Relaxed structures from a DFT study of interstitial H at the coincidence interface of NiAl(110) with O-terminated α-quartz SiO2(0001)

They can include metastable forms and reference structures, such as a clean host or a free molecule. Learned potentials proposed many of the starting structures, and made any amorphous part.

A slab (Al92HNi92O96Si40, net moment 1.6 μB), relaxed in r2SCAN with the first 54 atoms held:
321
Lattice="8.5906 0 0 0 20.2483 0 0 0 36.5" pbc="T T F"
Si 1.721 12.199 15.049
O 2.204 10.683 15.067
Si 1.805 7.101 15.336
Si 5.924 9.851 15.316
Si 1.688 17.089 15.341
Si 6.051 14.707 15.378
Si 6.151 19.43 15.353
Si 1.35 2.234 15.541
Si 5.831 4.633 15.468
O 5.475 0.411 16.125
O 1.165 8.38 16.137
O 6.087 8.532 16.229
O 5.422 11.062 16.289
O 6.557 13.489 16.318
O 2.344 15.921 16.283
O 1.01 3.581 16.354
O 2.326 6.003 16.386
O 5.229 15.69 16.383
O 0.728 17.831 16.438
O 6.41 18.176 16.367
O 6.87 3.853 16.504
Al 2.36 9.73 16.47
O 1.416 0.973 16.603
O 4.889 5.296 16.65
O 1.46 12.817 16.575
Al 8.49 4.444 17.481
Al 3.287 5 17.531
Al 5.874 12.322 17.498
Al 5.809 16.915 17.548
Al 3.006 16.685 17.829
Al 0.069 16.781 17.811
Al 0.117 0.612 17.944
Al 2.833 0.674 17.907
Al 5.644 0.659 17.853
Al 0.334 8.46 17.875
Al 0.188 12.48 17.932
Al 2.891 12.56 17.924
Ni 1.487 14.754 17.912
Al 5.774 8.43 17.958
Ni 4.417 14.513 18.017
Ni 7.367 14.653 18.017
Al 5.869 4.613 18.116
Ni 4.17 10.477 18.078
Ni 1.561 18.764 18.133
Ni 7.201 18.951 18.122
Ni 7.101 2.482 18.219
Ni 1.925 3.15 18.195
Ni 1.363 6.28 18.234
Ni 4.206 18.799 18.171
Ni 4.3 2.659 18.31
Ni 7.466 6.517 18.319
Ni 7.521 10.481 18.267
Ni 2.962 8.428 18.371
Ni 1.549 10.507 18.466
O 3.618 18.615 6.502
O 4.517 12.813 6.595
O 8.096 16.001 6.607
O 0.295 10.144 6.722
O 0.01 0.392 6.845
O 4.617 2.851 6.847
O 8.558 5.292 6.85
O 4.347 7.269 6.869
O 5.255 11.875 7.68
O 0.924 4.362 7.765
O 5.016 16.923 7.785
O 0.915 19.726 7.819
O 5.275 1.829 7.91
O 0.968 9.302 7.922
Si 3.852 18.121 8.015
O 5.218 6.63 8.067
Si 4.053 12.868 8.144
Si 7.529 16.322 8.051
Si 8.338 10.336 8.233
O 6.295 17.474 8.17
Si 8.29 0.369 8.431
Si 4.069 2.819 8.367
Si 8.298 5.2 8.441
Si 3.972 7.626 8.401
O 2.632 12.286 8.581
O 6.918 9.771 8.678
O 6.966 14.954 8.747
O 2.584 17.401 8.701
O 2.622 2.279 8.758
O 7.058 4.423 9.072
O 2.671 7.039 9.107
O 4.367 9.04 9.064
O 0.117 11.644 9.103
O 4.426 14.1 9.105
O 8.556 17.046 9.089
O 4.407 19.228 9.067
O 7.02 19.917 9.061
O 0.129 1.602 9.385
O 4.448 3.98 9.424
O 0.095 6.422 9.422
Si 5.735 9.573 9.748
Si 1.53 12.129 9.748
Si 5.809 14.618 9.797
Si 1.385 17.335 9.764
Si 5.697 19.638 9.929
Si 1.566 2.076 9.953
Si 5.847 4.387 10.13
Si 1.429 6.998 10.131
O 5.403 10.953 10.511
O 1.347 13.52 10.523
O 1.29 18.726 10.61
O 5.353 0.792 10.681
O 1.103 8.477 10.688
O 5.469 15.913 10.69
O 1.329 3.463 10.762
O 5.67 5.838 10.815
O 6.234 8.461 10.814
O 2.005 10.988 10.793
O 6.306 13.432 10.782
O 1.712 16.151 10.817
O 2.147 0.961 10.964
O 5.998 18.515 11.059
O 6.157 3.275 11.268
O 1.824 6 11.358
Si 1.655 9.666 11.636
Si 5.829 12.11 11.556
Si 1.589 14.736 11.551
Si 6.063 7.13 11.69
Si 5.787 17.074 11.747
Si 1.778 19.815 11.689
Si 5.726 1.824 11.849
Si 1.516 4.524 11.954
O 3.015 9.157 12.329
O 2.979 14.534 12.37
O 7.461 6.893 12.469
O 7.066 11.628 12.458
O 4.532 12.419 12.478
O 0.286 14.746 12.535
O 3.071 19.317 12.513
O 7.15 16.766 12.577
O 4.382 2.006 12.743
O 0.518 10.001 12.73
O 4.486 17.105 12.73
O 0.581 20.116 12.73
O 6.929 1.279 12.766
O 0.125 4.592 12.814
O 4.872 7.338 12.763
O 2.749 4.112 12.926
Si 3.887 13.624 13.338
Si 3.949 8.472 13.431
Si 8.174 15.881 13.443
Si 8.122 11.022 13.493
Si 3.876 18.369 13.533
Si 8.122 0.66 13.641
Si 8.047 5.869 13.561
Si 3.683 3.057 13.72
O 0.822 16.734 14.042
O 4.851 9.607 14.132
O 5.102 14.36 14.113
O 5.176 19.107 14.118
O 0.359 12.251 14.179
O 0.23 1.9 14.435
O 0.664 6.548 14.374
O 4.874 3.826 14.5
O 2.901 13.115 14.5
O 6.825 5.526 14.576
O 3.068 7.731 14.569
O 7.354 10.218 14.66
O 7.587 19.859 14.744
O 2.796 2.309 14.84
O 7.402 15.331 14.755
O 2.925 17.975 14.787
Ni 7.177 16.691 19.722
Ni 4.481 12.617 19.769
Ni 7.214 12.615 19.834
Ni 1.525 16.652 19.849
Ni 4.453 16.678 19.78
Ni 7.222 0.532 19.932
Al 0.121 14.621 19.903
Al 2.964 14.636 19.872
Al 5.851 14.645 19.9
Ni 1.516 0.435 19.989
Ni 4.361 0.494 20.001
Al 0.158 2.537 19.961
Ni 7.346 4.53 20.016
Ni 4.294 4.555 20.005
Al 5.812 6.529 20.034
Al 2.987 6.613 20.002
Ni 7.273 8.548 20
Al 5.835 10.588 19.982
Ni 1.553 12.591 20.022
Al 0.063 18.698 19.986
Al 5.8 18.744 19.992
Al 5.797 2.542 20.129
Ni 1.553 4.577 20.132
Ni 4.517 8.578 20.127
Al 2.92 18.69 20.059
Al 2.911 2.476 20.177
Al 0.16 6.575 20.212
Ni 1.48 8.599 20.248
Al 0.076 10.597 20.238
Al 3.063 10.56 20.169
Ni 1.546 14.636 21.887
Ni 7.241 14.643 21.921
Ni 4.416 14.657 21.893
Al 0.068 16.653 21.899
Al 2.977 16.655 21.905
Al 5.834 16.672 21.912
Al 0.077 0.471 22.01
Al 5.824 0.474 22.03
Ni 7.289 2.497 22.031
Al 5.835 4.52 22.048
Ni 4.403 6.535 22.032
Al 0.08 12.638 22.018
Al 3.019 12.634 21.998
Al 5.819 12.636 21.96
Ni 1.488 18.678 22.016
Ni 4.405 18.676 22
Ni 7.244 18.688 22.008
Al 2.947 0.459 22.057
Ni 1.481 2.491 22.091
Ni 4.386 2.496 22.088
Al 0.11 4.528 22.105
Al 2.953 4.529 22.105
Ni 7.241 6.529 22.085
Ni 1.582 6.564 22.136
Al 3.002 8.572 22.133
Al 5.861 8.564 22.104
Ni 1.574 10.611 22.134
Ni 4.454 10.6 22.117
Ni 7.2 10.627 22.107
Al 0.076 8.576 22.159
Al 0.104 14.64 23.949
Al 2.969 14.646 23.947
Ni 1.536 16.664 23.906
Ni 1.563 12.605 24.032
Al 5.819 14.655 23.962
Ni 4.404 16.685 23.974
Ni 7.234 16.667 23.995
Al 0.092 18.698 24.023
Al 2.948 18.704 24.011
Al 5.822 18.696 24.036
Ni 1.505 0.494 24.056
Ni 4.409 0.484 24.074
Ni 7.25 0.48 24.067
Al 0.085 2.518 24.115
Al 2.951 2.501 24.097
Al 5.845 2.492 24.089
Ni 1.524 4.544 24.149
Ni 4.41 4.495 24.064
Ni 7.267 4.535 24.121
Al 3.006 6.544 24.125
Al 5.808 6.539 24.098
Al 0.1 6.551 24.142
Ni 4.421 8.569 24.141
Al 0.093 10.598 24.097
Al 2.987 10.597 24.113
Al 5.837 10.607 24.134
Ni 4.418 12.621 24.098
Ni 7.217 12.624 24.051
Ni 1.54 8.576 24.161
Ni 7.255 8.569 24.151
Ni 7.285 14.673 25.95
Al 0.177 16.661 25.925
Al 0.095 12.629 25.997
Ni 1.545 14.621 25.973
Ni 4.353 14.684 25.954
Al 2.911 16.677 25.962
Ni 4.325 18.699 26.015
Ni 7.303 18.666 26.029
Al 5.838 0.404 26.118
Al 0.104 0.493 26.068
Al 2.946 0.489 26.062
Ni 1.532 2.533 26.123
Ni 4.416 2.47 26.112
Ni 7.244 2.514 26.144
Al 3.021 4.513 26.108
Al 5.803 4.516 26.084
Ni 1.633 6.542 26.108
Ni 7.155 6.544 26.095
Al 2.991 8.59 26.145
Ni 1.52 10.589 26.107
Ni 4.407 10.611 26.108
Ni 7.271 10.604 26.115
Al 2.995 12.619 26.117
Al 5.785 16.669 26.088
Ni 1.53 18.721 26.058
Al 0.088 4.567 26.205
Ni 4.41 6.565 26.182
Al 0.101 8.532 26.176
Al 5.819 8.598 26.152
Al 5.781 12.707 26.211
Ni 0.085 6.523 27.938
Ni 1.479 12.645 27.929
Ni 7.354 12.618 27.946
Ni 4.186 16.598 27.945
Ni 7.458 16.666 27.851
Ni 1.55 0.465 27.99
Ni 4.358 0.472 28.046
Ni 7.301 0.521 28.049
Ni 5.871 14.765 27.957
Ni 1.49 16.687 28.033
Ni 5.792 18.543 27.958
Ni 1.665 4.477 28.07
Ni 7.107 4.501 28.148
Ni 4.446 4.567 28.087
Ni 1.563 8.645 28.096
Ni 4.387 8.671 28.096
Ni 7.255 8.663 28.11
Al 0.073 14.601 28.061
Al 2.983 14.583 28.076
Al 0.063 18.776 28.107
Al 5.803 2.446 28.181
Al 0.126 2.498 28.224
Al 2.979 2.476 28.224
Al 5.888 6.657 28.231
Al 0.117 10.655 28.245
Al 2.948 10.678 28.17
Al 5.853 10.652 28.167
Al 3.017 18.688 28.168
Al 2.905 6.587 28.26
H 5.766 4.209 29.072
Al 5.866 16.742 29.573
Al 5.863 19.967 29.713
Al 0.202 5.121 29.765
Al 0.121 7.877 29.804
Al 8.584 16.685 29.953

A slab (Al92HNi92O96Si40, net moment 1.6 μB), relaxed in r2SCAN with the first 54 atoms held:
321
Lattice="8.5906 0 0 0 20.2483 0 0 0 36.5" pbc="T T F"
Si 1.721 12.199 15.049
O 2.204 10.683 15.067
Si 1.805 7.101 15.336
Si 5.924 9.851 15.316
Si 1.688 17.089 15.341
Si 6.051 14.707 15.378
Si 6.151 19.43 15.353
Si 1.35 2.234 15.541
Si 5.831 4.633 15.468
O 5.475 0.411 16.125
O 1.165 8.38 16.137
O 6.087 8.532 16.229
O 5.422 11.062 16.289
O 6.557 13.489 16.318
O 2.344 15.921 16.283
O 1.01 3.581 16.354
O 2.326 6.003 16.386
O 5.229 15.69 16.383
O 0.728 17.831 16.438
O 6.41 18.176 16.367
O 6.87 3.853 16.504
Al 2.36 9.73 16.47
O 1.416 0.973 16.603
O 4.889 5.296 16.65
O 1.46 12.817 16.575
Al 8.49 4.444 17.481
Al 3.287 5 17.531
Al 5.874 12.322 17.498
Al 5.809 16.915 17.548
Al 3.006 16.685 17.829
Al 0.069 16.781 17.811
Al 0.117 0.612 17.944
Al 2.833 0.674 17.907
Al 5.644 0.659 17.853
Al 0.334 8.46 17.875
Al 0.188 12.48 17.932
Al 2.891 12.56 17.924
Ni 1.487 14.754 17.912
Al 5.774 8.43 17.958
Ni 4.417 14.513 18.017
Ni 7.367 14.653 18.017
Al 5.869 4.613 18.116
Ni 4.17 10.477 18.078
Ni 1.561 18.764 18.133
Ni 7.201 18.951 18.122
Ni 7.101 2.482 18.219
Ni 1.925 3.15 18.195
Ni 1.363 6.28 18.234
Ni 4.206 18.799 18.171
Ni 4.3 2.659 18.31
Ni 7.466 6.517 18.319
Ni 7.521 10.481 18.267
Ni 2.962 8.428 18.371
Ni 1.549 10.507 18.466
O 3.619 18.616 6.501
O 4.515 12.816 6.594
O 8.095 16 6.606
O 0.292 10.146 6.721
O 0.008 0.394 6.845
O 4.617 2.852 6.848
O 8.557 5.292 6.85
O 4.348 7.268 6.869
O 5.253 11.876 7.678
O 0.923 4.362 7.765
O 5.016 16.923 7.785
O 0.914 19.727 7.818
O 5.275 1.829 7.911
O 0.966 9.302 7.92
Si 3.852 18.122 8.014
O 5.218 6.629 8.068
Si 4.052 12.869 8.143
Si 7.529 16.321 8.05
Si 8.336 10.337 8.232
O 6.295 17.474 8.17
Si 8.289 0.37 8.431
Si 4.068 2.819 8.367
Si 8.297 5.2 8.441
Si 3.972 7.626 8.402
O 2.631 12.287 8.581
O 6.917 9.772 8.677
O 6.965 14.954 8.746
O 2.584 17.401 8.7
O 2.622 2.28 8.758
O 7.057 4.422 9.072
O 2.67 7.039 9.106
O 4.366 9.04 9.064
O 0.117 11.644 9.104
O 4.426 14.1 9.107
O 8.556 17.045 9.088
O 4.407 19.229 9.066
O 7.02 19.917 9.062
O 0.129 1.602 9.386
O 4.448 3.98 9.425
O 0.094 6.422 9.423
Si 5.735 9.574 9.748
Si 1.529 12.128 9.748
Si 5.808 14.618 9.797
Si 1.385 17.335 9.763
Si 5.696 19.638 9.929
Si 1.565 2.075 9.953
Si 5.846 4.386 10.131
Si 1.428 6.998 10.131
O 5.403 10.953 10.511
O 1.346 13.519 10.524
O 1.29 18.726 10.61
O 5.352 0.792 10.681
O 1.103 8.477 10.688
O 5.47 15.913 10.691
O 1.328 3.462 10.762
O 5.67 5.838 10.816
O 6.234 8.461 10.813
O 2.006 10.987 10.791
O 6.307 13.432 10.782
O 1.712 16.15 10.816
O 2.147 0.96 10.964
O 5.998 18.515 11.059
O 6.157 3.275 11.268
O 1.824 6 11.358
Si 1.655 9.666 11.636
Si 5.829 12.11 11.556
Si 1.589 14.736 11.551
Si 6.063 7.13 11.69
Si 5.787 17.074 11.747
Si 1.778 19.814 11.689
Si 5.725 1.824 11.849
Si 1.516 4.524 11.954
O 3.015 9.157 12.329
O 2.978 14.535 12.37
O 7.461 6.894 12.469
O 7.065 11.628 12.459
O 4.532 12.42 12.477
O 0.286 14.746 12.535
O 3.071 19.316 12.513
O 7.15 16.767 12.577
O 4.381 2.006 12.743
O 0.518 10.002 12.729
O 4.486 17.105 12.731
O 0.58 20.116 12.729
O 6.929 1.279 12.766
O 0.125 4.593 12.814
O 4.872 7.339 12.763
O 2.749 4.113 12.926
Si 3.886 13.625 13.338
Si 3.949 8.472 13.431
Si 8.174 15.881 13.443
Si 8.122 11.022 13.493
Si 3.876 18.369 13.533
Si 8.121 0.66 13.641
Si 8.047 5.869 13.561
Si 3.683 3.058 13.72
O 0.822 16.734 14.042
O 4.851 9.607 14.132
O 5.102 14.36 14.113
O 5.176 19.107 14.118
O 0.359 12.251 14.18
O 0.23 1.899 14.434
O 0.664 6.548 14.374
O 4.874 3.826 14.499
O 2.901 13.115 14.5
O 6.825 5.527 14.576
O 3.068 7.731 14.569
O 7.355 10.218 14.66
O 7.587 19.859 14.744
O 2.797 2.309 14.84
O 7.402 15.331 14.755
O 2.925 17.975 14.787
Ni 7.177 16.691 19.723
Ni 4.481 12.617 19.767
Ni 7.213 12.615 19.833
Ni 1.525 16.652 19.848
Ni 4.453 16.678 19.78
Ni 7.222 0.531 19.932
Al 0.121 14.62 19.903
Al 2.963 14.636 19.872
Al 5.851 14.645 19.9
Ni 1.516 0.435 19.99
Ni 4.361 0.493 20.001
Al 0.158 2.536 19.961
Ni 7.346 4.529 20.015
Ni 4.294 4.554 20.005
Al 5.812 6.529 20.033
Al 2.987 6.613 20.001
Ni 7.273 8.548 20
Al 5.835 10.589 19.983
Ni 1.553 12.591 20.022
Al 0.063 18.698 19.986
Al 5.8 18.744 19.992
Al 5.797 2.542 20.13
Ni 1.552 4.577 20.131
Ni 4.517 8.578 20.127
Al 2.92 18.69 20.059
Al 2.911 2.476 20.177
Al 0.16 6.575 20.212
Ni 1.48 8.599 20.248
Al 0.076 10.597 20.239
Al 3.064 10.56 20.169
Ni 1.546 14.635 21.887
Ni 7.241 14.644 21.921
Ni 4.416 14.658 21.893
Al 0.068 16.653 21.899
Al 2.977 16.654 21.905
Al 5.834 16.672 21.913
Al 0.077 0.47 22.01
Al 5.824 0.474 22.031
Ni 7.289 2.496 22.033
Al 5.836 4.519 22.046
Ni 4.404 6.534 22.029
Al 0.08 12.638 22.018
Al 3.019 12.634 21.999
Al 5.818 12.636 21.96
Ni 1.488 18.678 22.016
Ni 4.404 18.676 21.999
Ni 7.244 18.687 22.008
Al 2.946 0.459 22.057
Ni 1.481 2.491 22.092
Ni 4.386 2.496 22.088
Al 0.109 4.527 22.105
Al 2.953 4.528 22.104
Ni 7.242 6.529 22.084
Ni 1.581 6.564 22.135
Al 3.002 8.572 22.133
Al 5.861 8.564 22.104
Ni 1.574 10.611 22.134
Ni 4.454 10.598 22.119
Ni 7.2 10.627 22.108
Al 0.075 8.576 22.159
Al 0.104 14.64 23.949
Al 2.969 14.645 23.947
Ni 1.535 16.664 23.906
Ni 1.563 12.605 24.033
Al 5.818 14.655 23.962
Ni 4.404 16.685 23.974
Ni 7.234 16.668 23.995
Al 0.092 18.698 24.023
Al 2.948 18.704 24.011
Al 5.822 18.696 24.036
Ni 1.505 0.495 24.06
Ni 4.408 0.483 24.073
Ni 7.251 0.478 24.065
Al 0.085 2.519 24.118
Al 2.951 2.501 24.098
Al 5.846 2.491 24.091
Ni 1.522 4.544 24.146
Ni 4.412 4.495 24.06
Ni 7.267 4.535 24.12
Al 3.008 6.545 24.12
Al 5.809 6.539 24.095
Al 0.099 6.551 24.143
Ni 4.421 8.569 24.142
Al 0.093 10.598 24.097
Al 2.987 10.597 24.114
Al 5.837 10.607 24.134
Ni 4.418 12.62 24.1
Ni 7.217 12.625 24.051
Ni 1.539 8.576 24.159
Ni 7.255 8.568 24.152
Ni 7.284 14.674 25.95
Al 0.177 16.662 25.925
Al 0.094 12.629 25.997
Ni 1.545 14.621 25.973
Ni 4.352 14.685 25.955
Al 2.911 16.677 25.962
Ni 4.326 18.699 26.014
Ni 7.302 18.666 26.028
Al 5.838 0.408 26.12
Al 0.102 0.496 26.07
Al 2.947 0.49 26.065
Ni 1.532 2.534 26.127
Ni 4.415 2.474 26.116
Ni 7.245 2.519 26.148
Al 3.023 4.515 26.099
Al 5.801 4.517 26.082
Ni 1.638 6.543 26.1
Ni 7.15 6.547 26.098
Al 2.989 8.592 26.144
Ni 1.519 10.59 26.108
Ni 4.407 10.612 26.109
Ni 7.271 10.603 26.117
Al 2.994 12.619 26.118
Al 5.785 16.669 26.088
Ni 1.53 18.724 26.058
Al 0.089 4.569 26.207
Ni 4.41 6.571 26.174
Al 0.101 8.531 26.177
Al 5.819 8.601 26.151
Al 5.78 12.708 26.212
Ni 0.095 6.524 27.929
Ni 1.478 12.645 27.93
Ni 7.353 12.617 27.947
Ni 4.186 16.598 27.945
Ni 7.458 16.667 27.851
Ni 1.549 0.469 27.992
Ni 4.361 0.467 28.048
Ni 5.871 14.765 27.957
Ni 1.49 16.687 28.032
Ni 5.792 18.543 27.956
Ni 7.301 0.518 28.05
Ni 1.68 4.478 28.063
Ni 7.103 4.493 28.141
Ni 4.444 4.556 28.084
Ni 1.562 8.65 28.097
Ni 4.385 8.67 28.095
Ni 7.253 8.654 28.113
Al 0.072 14.601 28.061
Al 2.983 14.583 28.077
Al 0.064 18.776 28.106
Al 0.122 2.505 28.23
Al 2.986 2.477 28.232
Al 5.803 2.451 28.191
Al 5.88 6.657 28.226
Al 0.114 10.653 28.246
Al 2.948 10.679 28.171
Al 5.854 10.65 28.168
Al 3.015 18.687 28.167
Al 2.901 6.592 28.253
H 5.771 4.809 29.07
Al 5.865 16.742 29.574
Al 5.866 19.959 29.716
Al 0.211 5.109 29.751
Al 0.123 7.864 29.801
Al 8.584 16.685 29.953
